Relaxed structures from a DFT study of C on As's site at the Ga core of the 90° Shockley partial in GaAs (F-43m)

They can include metastable forms and reference structures, such as a clean host or a free molecule. Learned potentials proposed many of the starting structures, and made any amorphous part.

The defect in the dipole's cell (As287CGa288, net moment 1 μB), relaxed in r2SCAN:
576
Lattice="19.6274 -19.6999 0.0151 21.968 19.6999 -0.0305 0 0 16.0337" pbc="T T T"
As 20.441 -16.823 0.012
Ga 22.735 -15.995 0.014
As 15.681 -13.529 0.011
As 22.628 -13.538 0.009
Ga 18.003 -12.705 0.012
As 10.979 -10.251 0.021
As 17.969 -10.243 0.007
Ga 20.291 -9.432 0.005
As 20.325 -6.973 0.003
As 27.203 -6.992 -0.002
Ga 22.643 -6.153 0
Ga 29.508 -6.209 0.018
Ga 8.601 -6.112 0.016
As 8.515 -3.651 0.017
As 22.762 -3.693 -0.003
As 29.563 -3.749 0.011
Ga 3.812 -2.869 0.016
Ga 18.19 -2.856 -0.004
As 18.51 -0.415 -0.008
Ga 1.114 0.418 0.023
As 35.446 2.828 0.004
As 21.112 2.868 -0.008
C 14.307 3.028 -0.002
Ga 16.233 3.616 -0.009
Ga 23.447 3.705 -0.009
Ga 37.76 3.713 -0.011
As 16.649 6.085 0.003
As 30.597 6.105 0.03
As 23.569 6.16 -0.004
Ga 18.941 6.933 -0.005
Ga 25.901 6.974 0.001
Ga 32.936 6.959 0
As 12.137 9.41 -0.013
As 18.997 9.397 0.001
As 25.943 9.436 -0.002
Ga 14.431 10.204 0.024
Ga 21.295 10.241 -0.007
Ga 28.269 10.263 0.01
As 21.272 12.703 -0.01
As 28.25 12.729 -0.005
Ga 16.688 13.462 -0.01
Ga 23.575 13.535 -0.012
As 23.473 15.993 -0.021
Ga 18.85 16.799 -0.02
As 3.459 -0.417 0.082
Ga 7.987 0.424 0.081
Ga 30.579 3.619 0.084
As 14.404 12.644 0.067
Ga 31.872 -3.018 0.214
Ga 14.084 1.041 0.166
As 32.429 -0.627 0.724
Ga 11.579 0.678 1.437
As 34.723 -0.616 1.742
Ga 13.386 3.731 1.662
Ga 12.175 -6.061 1.945
As 12.232 -3.579 1.857
Ga 14.647 -2.767 1.94
As 28.788 -0.478 1.947
Ga 24.316 0.425 1.929
As 17.608 2.887 1.938
As 11.047 3.016 1.872
Ga 8.713 7.006 1.938
As 16.987 -16.814 2.012
Ga 19.293 -15.982 2.017
As 19.173 -13.529 2.013
As 26.053 -13.505 1.99
Ga 14.472 -12.742 2.017
Ga 21.481 -12.714 2.011
As 14.466 -10.259 2.009
As 21.442 -10.259 2.007
As 28.31 -10.262 1.988
Ga 30.622 -9.517 2.002
Ga 9.812 -9.391 2.03
Ga 16.801 -9.425 2.014
Ga 23.745 -9.435 2.006
As 30.608 -7.088 2.009
As 16.838 -6.954 2.014
As 23.77 -6.982 2.004
As 9.825 -6.899 2.017
Ga 26.076 -6.177 2
Ga 19.179 -6.148 2.008
As 5.029 -3.669 2.028
As 19.303 -3.688 2.011
As 26.166 -3.72 1.996
Ga 35.106 -3.037 2.008
Ga 21.641 -2.858 1.998
Ga 28.47 -2.937 2.012
As 21.961 -0.41 1.978
As 15.103 -0.32 1.992
Ga 17.445 0.443 2.004
Ga 39.276 0.433 1.972
As 4.251 2.872 2.004
As 24.618 2.872 1.983
Ga 34.154 3.575 2.009
Ga 19.937 3.694 1.968
Ga 26.994 3.667 1.996
Ga 6.505 3.756 1.971
As 20.102 6.145 1.996
As 27.079 6.137 1.999
As 34.1 6.076 1.995
As 13.295 6.169 1.964
Ga 29.428 6.942 2.04
Ga 15.569 6.982 1.987
Ga 22.413 6.979 1.997
As 15.581 9.417 2.022
As 22.461 9.438 1.999
As 29.458 9.43 2.014
Ga 17.867 10.234 2.003
Ga 24.777 10.267 1.999
As 17.831 12.683 2.005
As 24.759 12.729 1.995
Ga 20.114 13.521 1.995
Ga 27.078 13.569 2.001
As 20.006 15.976 1.983
Ga 22.286 16.816 1.981
As 21.964 19.274 1.986
Ga 32.891 -6.306 2.114
Ga 7.351 -2.791 2.062
Ga 4.667 0.425 2.065
As 31.704 2.772 2.137
As 32.854 -3.874 2.239
As 7.06 -0.336 2.202
Ga 31.031 0.396 2.453
As 11.793 -0.371 3.686
Ga 11.182 -2.763 3.915
As 38.079 -0.429 3.915
Ga 27.641 0.401 3.901
Ga 35.694 0.416 3.88
As 14.263 2.91 3.878
Ga 9.902 3.816 3.925
As 9.855 6.24 3.941
As 20.447 -16.822 4.02
Ga 22.741 -15.995 4.025
As 15.678 -13.54 4.016
As 22.625 -13.544 4.016
Ga 18.002 -12.713 4.016
Ga 24.917 -12.723 4.01
As 10.98 -10.26 4.027
As 17.971 -10.253 4.012
As 24.869 -10.277 4.009
Ga 27.165 -9.483 3.997
Ga 13.304 -9.386 4.006
Ga 20.293 -9.439 4.011
As 20.327 -6.981 4.007
As 27.16 -7.048 4.005
As 13.323 -6.896 3.984
Ga 29.47 -6.341 4.012
Ga 22.642 -6.155 4.005
Ga 15.672 -6.08 4.004
Ga 8.67 -6.005 4.029
As 29.46 -3.924 4.001
As 36.237 -3.771 4.031
As 22.758 -3.699 4
As 15.758 -3.601 3.999
As 8.695 -3.496 4.034
Ga 3.787 -2.877 4.02
Ga 25.073 -2.878 3.996
Ga 18.15 -2.84 4.004
As 3.456 -0.42 4.018
As 18.48 -0.398 4.045
As 25.341 -0.424 3.969
Ga 1.136 0.423 3.995
Ga 20.839 0.426 4.002
As 28.139 2.826 4.023
As 21.1 2.876 3.974
As 35.417 2.859 3.997
As 7.614 2.999 3.983
Ga 16.567 3.672 3.992
Ga 23.446 3.699 3.981
Ga 37.758 3.701 3.98
As 16.671 6.133 4
As 23.579 6.16 3.995
Ga 32.937 6.946 4.009
Ga 12.163 6.967 3.97
Ga 18.965 6.956 4.003
Ga 25.912 6.983 3.999
As 12.142 9.407 3.995
As 19.007 9.41 4.005
As 25.961 9.454 3.999
Ga 14.44 10.186 4.034
Ga 21.302 10.247 4.004
Ga 28.293 10.298 4.01
As 21.27 12.704 3.999
As 28.303 12.783 4
Ga 16.688 13.477 4.017
Ga 23.571 13.531 3.996
As 23.458 15.987 3.987
Ga 18.852 16.817 3.98
Ga 14.078 0.461 4.059
Ga 30.562 3.611 4.132
As 30.591 6.098 4.072
As 14.422 12.617 4.077
Ga 31.669 -3.046 4.243
Ga 8.079 0.606 4.298
As 31.151 -0.641 4.771
Ga 10.31 0.604 5.344
As 28.847 -0.626 5.762
As 34.778 -0.481 5.928
Ga 39.256 0.421 5.93
As 10.954 2.923 5.912
Ga 13.242 3.72 5.942
As 16.966 -16.822 6.018
Ga 19.281 -15.993 6.024
As 19.164 -13.536 6.024
As 26.054 -13.507 6.025
Ga 14.509 -12.699 6.02
Ga 21.475 -12.723 6.022
As 21.434 -10.266 6.019
As 28.315 -10.263 6.001
As 14.484 -10.231 6.006
Ga 30.624 -9.508 6.018
Ga 9.813 -9.394 6.03
Ga 16.813 -9.408 6.01
Ga 23.737 -9.446 6.012
As 30.61 -7.073 6.033
As 23.756 -6.995 6.013
As 9.826 -6.902 6.03
As 16.846 -6.944 5.998
Ga 26.062 -6.207 6.011
Ga 12.172 -6.05 6.008
Ga 19.185 -6.145 6.007
As 26.126 -3.759 6.01
As 5 -3.7 6.017
As 19.307 -3.69 5.997
As 12.227 -3.562 6.007
Ga 28.426 -3.033 5.987
Ga 21.644 -2.859 6.001
Ga 35.079 -2.946 6.017
Ga 7.305 -2.81 6.019
Ga 14.637 -2.767 6.047
As 21.965 -0.412 5.999
Ga 24.288 0.439 5.987
As 4.254 2.878 6.013
As 17.683 2.869 6.007
As 24.593 2.884 5.996
Ga 19.998 3.688 5.999
Ga 26.956 3.696 5.995
Ga 34.233 3.691 6.039
Ga 6.525 3.752 6.015
As 20.114 6.146 6.005
As 13.262 6.163 5.989
As 27.066 6.157 6.011
As 34.153 6.154 6.012
Ga 8.719 7 5.966
Ga 15.561 6.954 6.01
Ga 22.424 6.974 6.002
Ga 29.411 6.971 6.047
As 15.575 9.397 6.036
As 22.464 9.433 6.005
As 29.451 9.449 6.022
Ga 17.867 10.218 6.01
Ga 24.778 10.255 6.004
As 17.839 12.666 6.009
As 24.749 12.715 5.999
Ga 20.116 13.528 6.001
Ga 27.064 13.546 5.998
As 20.007 15.988 5.989
Ga 22.29 16.826 5.991
As 21.984 19.288 5.968
Ga 32.901 -6.297 6.091
As 6.755 -0.4 6.102
Ga 4.476 0.415 6.06
Ga 17.326 0.427 6.066
As 32.867 -3.861 6.171
As 14.936 -0.32 6.192
As 31.903 2.824 6.152
Ga 32.549 0.441 6.459
As 10.202 -0.389 7.646
Ga 10.814 -2.775 7.916
As 25.492 -0.419 7.931
Ga 27.887 0.417 7.894
Ga 35.933 0.391 7.884
Ga 9.887 3.77 7.935
As 20.447 -16.822 8.03
Ga 22.744 -15.996 8.031
As 15.681 -13.528 8.028
As 22.632 -13.539 8.026
Ga 18.003 -12.7 8.028
Ga 24.917 -12.685 8.02
As 10.978 -10.251 8.038
As 17.966 -10.237 8.023
As 24.886 -10.24 8.017
Ga 13.312 -9.412 8.014
Ga 20.29 -9.43 8.021
Ga 27.191 -9.444 8.008
As 20.321 -6.97 8.018
As 27.204 -6.995 8.016
As 13.353 -6.938 7.99
Ga 29.513 -6.221 8.035
Ga 8.593 -6.116 8.035
Ga 15.701 -6.128 8.013
Ga 22.64 -6.149 8.016
As 29.565 -3.758 8.028
As 36.229 -3.795 8.005
As 8.504 -3.66 8.036
As 15.826 -3.672 8.006
As 22.757 -3.688 8.012
Ga 3.812 -2.864 8.034
Ga 18.188 -2.864 8.011
Ga 25.078 -2.862 8.006
As 18.536 -0.423 8.007
As 38.231 -0.435 7.969
Ga 1.113 0.418 8.043
Ga 20.851 0.425 7.994
As 35.447 2.828 8.021
As 7.644 2.878 8.005
As 21.128 2.873 8.01
As 28.167 2.857 7.981
As 14.352 3.013 8.013
Ga 23.458 3.707 8.008
Ga 37.761 3.713 8.006
Ga 16.635 3.752 8.015
As 30.594 6.105 8.047
As 9.848 6.202 7.965
As 16.708 6.186 8.022
As 23.573 6.162 8.013
Ga 12.146 6.971 7.997
Ga 19 6.989 8.013
Ga 25.902 6.975 8.018
Ga 32.934 6.959 8.016
As 12.139 9.402 8.005
As 19.021 9.437 8.019
As 25.942 9.436 8.015
Ga 14.433 10.198 8.042
Ga 21.317 10.264 8.01
Ga 28.268 10.26 8.027
As 21.28 12.719 8.007
As 28.245 12.724 8.012
Ga 16.688 13.462 8.007
Ga 23.582 13.543 8.005
As 23.475 16 7.996
Ga 18.851 16.799 7.997
As 3.456 -0.413 8.103
Ga 7.915 0.399 8.084
Ga 30.574 3.619 8.1
As 14.405 12.639 8.084
Ga 31.872 -3.021 8.232
Ga 13.892 0.633 8.276
As 32.429 -0.629 8.741
Ga 11.656 0.608 9.321
As 34.723 -0.618 9.759
As 12.242 -3.563 9.869
Ga 24.319 0.428 9.947
As 10.983 2.926 9.921
As 16.989 -16.814 10.029
Ga 19.296 -15.981 10.033
As 19.174 -13.528 10.029
As 26.057 -13.51 10.011
Ga 14.471 -12.74 10.033
Ga 21.483 -12.713 10.028
As 14.466 -10.257 10.025
As 21.442 -10.258 10.022
As 28.313 -10.266 10.009
Ga 30.628 -9.533 10.031
Ga 9.813 -9.388 10.047
Ga 16.799 -9.42 10.032
Ga 23.745 -9.434 10.022
As 30.611 -7.1 10.029
As 23.769 -6.981 10.018
As 9.828 -6.897 10.033
As 16.835 -6.949 10.037
Ga 26.075 -6.176 10.015
Ga 19.176 -6.147 10.026
Ga 12.177 -6.045 9.96
As 5.028 -3.669 10.045
As 19.301 -3.688 10.03
As 26.163 -3.718 10.011
Ga 35.106 -3.038 10.025
Ga 21.639 -2.854 10.016
Ga 28.469 -2.938 10.025
Ga 14.683 -2.792 9.992
As 28.784 -0.478 9.961
As 21.967 -0.406 9.997
Ga 17.505 0.418 10.035
Ga 39.28 0.433 9.993
As 4.261 2.873 10.025
As 17.705 2.872 10.02
As 24.613 2.875 10.01
Ga 34.153 3.575 10.025
Ga 6.522 3.75 9.994
Ga 20.005 3.699 10.021
Ga 26.99 3.669 10.017
Ga 13.223 3.816 10.035
As 27.079 6.138 10.018
As 34.099 6.077 10.012
As 13.276 6.233 10.025
As 20.12 6.154 10.02
Ga 8.717 7.002 9.97
Ga 15.579 6.979 10.034
Ga 22.426 6.986 10.019
As 15.582 9.416 10.043
As 22.468 9.444 10.017
As 29.458 9.431 10.032
Ga 17.869 10.238 10.025
Ga 24.782 10.27 10.018
As 17.832 12.687 10.023
As 24.76 12.732 10.013
Ga 20.116 13.523 10.014
Ga 27.078 13.569 10.019
As 20.007 15.978 10.001
Ga 22.288 16.818 10
As 21.97 19.276 10.011
Ga 32.892 -6.309 10.132
Ga 7.348 -2.792 10.084
As 15.216 -0.385 10.061
Ga 4.662 0.424 10.091
Ga 29.428 6.943 10.058
As 7.047 -0.338 10.233
As 31.701 2.772 10.152
As 32.854 -3.876 10.256
Ga 31.028 0.396 10.467
As 11.784 -0.359 11.649
Ga 11.196 -2.74 11.93
As 38.078 -0.429 11.933
Ga 27.64 0.402 11.918
Ga 35.694 0.416 11.897
As 20.449 -16.822 12.038
Ga 22.743 -15.996 12.041
As 15.678 -13.54 12.032
As 22.626 -13.545 12.033
Ga 18.002 -12.713 12.031
Ga 24.918 -12.723 12.027
As 10.98 -10.26 12.043
As 17.971 -10.252 12.029
As 24.868 -10.277 12.024
Ga 27.165 -9.482 12.015
Ga 13.304 -9.383 12.022
Ga 20.293 -9.438 12.027
As 20.327 -6.98 12.024
As 27.159 -7.047 12.02
As 13.324 -6.893 11.998
Ga 29.47 -6.34 12.026
Ga 22.641 -6.154 12.021
Ga 15.676 -6.085 12.041
Ga 8.673 -6.002 12.043
As 29.46 -3.923 12.015
As 36.237 -3.771 12.049
As 22.758 -3.698 12.016
As 8.705 -3.495 12.048
Ga 3.79 -2.876 12.039
Ga 25.072 -2.876 12.012
Ga 18.157 -2.841 12.032
As 25.34 -0.423 11.988
Ga 1.145 0.423 12.023
Ga 14.081 0.436 12.045
Ga 20.867 0.426 12.035
As 28.139 2.827 12.04
As 21.107 2.877 12.041
As 35.417 2.859 12.012
As 7.621 3.001 12.025
Ga 16.563 3.668 12.021
Ga 23.449 3.701 12.021
Ga 37.758 3.702 11.995
Ga 9.919 3.798 11.973
As 16.67 6.131 12.038
As 9.859 6.226 11.969
As 23.581 6.162 12.019
Ga 32.937 6.946 12.025
Ga 18.964 6.956 12.022
Ga 25.913 6.985 12.02
As 12.14 9.406 12.041
As 19.007 9.41 12.024
As 25.963 9.455 12.019
Ga 21.302 10.248 12.021
Ga 28.295 10.3 12.027
As 21.271 12.705 12.017
As 28.306 12.785 12.017
Ga 16.687 13.476 12.036
Ga 23.572 13.532 12.014
As 23.46 15.988 12.006
Ga 18.852 16.817 11.998
As 15.766 -3.611 12.056
As 3.47 -0.419 12.053
As 18.526 -0.404 12.078
As 14.262 2.899 12.077
Ga 30.562 3.611 12.148
As 30.591 6.098 12.089
Ga 12.162 6.966 12.055
Ga 14.439 10.185 12.057
As 14.422 12.616 12.095
Ga 31.668 -3.046 12.258
Ga 8.098 0.609 12.319
As 31.15 -0.64 12.785
Ga 10.352 0.637 13.333
As 28.847 -0.626 13.777
As 34.777 -0.48 13.944
Ga 39.254 0.421 13.947
As 16.965 -16.822 14.034
Ga 19.279 -15.993 14.039
As 19.163 -13.537 14.039
As 26.053 -13.504 14.045
Ga 14.509 -12.699 14.036
Ga 21.474 -12.723 14.038
As 21.433 -10.267 14.034
As 28.313 -10.262 14.019
As 14.484 -10.231 14.022
Ga 30.616 -9.491 14.046
Ga 9.815 -9.393 14.047
Ga 16.815 -9.415 14.031
Ga 23.736 -9.445 14.027
As 16.851 -6.953 14.025
As 23.756 -6.995 14.028
As 9.83 -6.9 14.044
Ga 26.061 -6.206 14.026
Ga 12.177 -6.05 14.022
Ga 19.188 -6.147 14.028
As 26.126 -3.759 14.025
As 5.006 -3.698 14.034
As 19.313 -3.692 14.022
As 12.231 -3.562 14.022
Ga 28.425 -3.031 14.001
Ga 21.65 -2.862 14.023
Ga 35.079 -2.945 14.034
Ga 7.317 -2.817 14.031
As 21.977 -0.416 14.033
Ga 24.296 0.436 14.014
As 4.25 2.877 14.035
As 11.037 2.928 13.954
As 24.602 2.882 14.025
Ga 19.933 3.685 14.048
Ga 26.962 3.696 14.018
Ga 6.514 3.756 14.036
As 13.275 6.086 14.046
As 20.101 6.14 14.027
As 27.069 6.158 14.03
As 34.153 6.154 14.028
Ga 8.72 7 13.987
Ga 22.414 6.969 14.023
As 22.459 9.429 14.024
As 29.453 9.45 14.039
Ga 17.863 10.212 14.03
Ga 24.775 10.254 14.022
As 17.838 12.661 14.028
As 24.75 12.715 14.017
Ga 20.114 13.525 14.02
Ga 27.067 13.547 14.015
As 20.007 15.985 14.007
Ga 22.289 16.825 14.008
As 21.981 19.286 13.986
As 30.605 -7.06 14.053
Ga 32.899 -6.293 14.108
Ga 14.627 -2.739 14.093
As 6.807 -0.4 14.143
Ga 4.51 0.417 14.093
Ga 17.333 0.443 14.061
As 17.595 2.883 14.081
Ga 34.233 3.691 14.055
Ga 15.542 6.951 14.053
Ga 29.414 6.972 14.066
As 15.572 9.394 14.056
As 32.867 -3.858 14.188
As 14.932 -0.271 14.208
As 31.905 2.824 14.168
Ga 13.399 3.606 14.309
Ga 32.549 0.442 14.474
As 10.331 -0.374 15.665
Ga 10.836 -2.786 15.941
Ga 27.893 0.415 15.914
Ga 35.931 0.391 15.899
Ga 9.884 3.769 15.92
Ga 24.911 -12.681 16.035
As 24.882 -10.237 16.033
Ga 13.313 -9.414 16.031
Ga 27.187 -9.441 16.022
As 13.354 -6.94 16.006
Ga 15.699 -6.127 16.032
As 36.228 -3.795 16.021
As 15.828 -3.666 16.025
Ga 25.082 -2.865 16.025
As 25.5 -0.423 15.953
As 38.228 -0.435 15.983
Ga 20.835 0.421 16.015
As 7.643 2.887 16.024
As 28.176 2.855 15.999
As 9.859 6.206 15.978
Ga 12.164 6.982 16.007
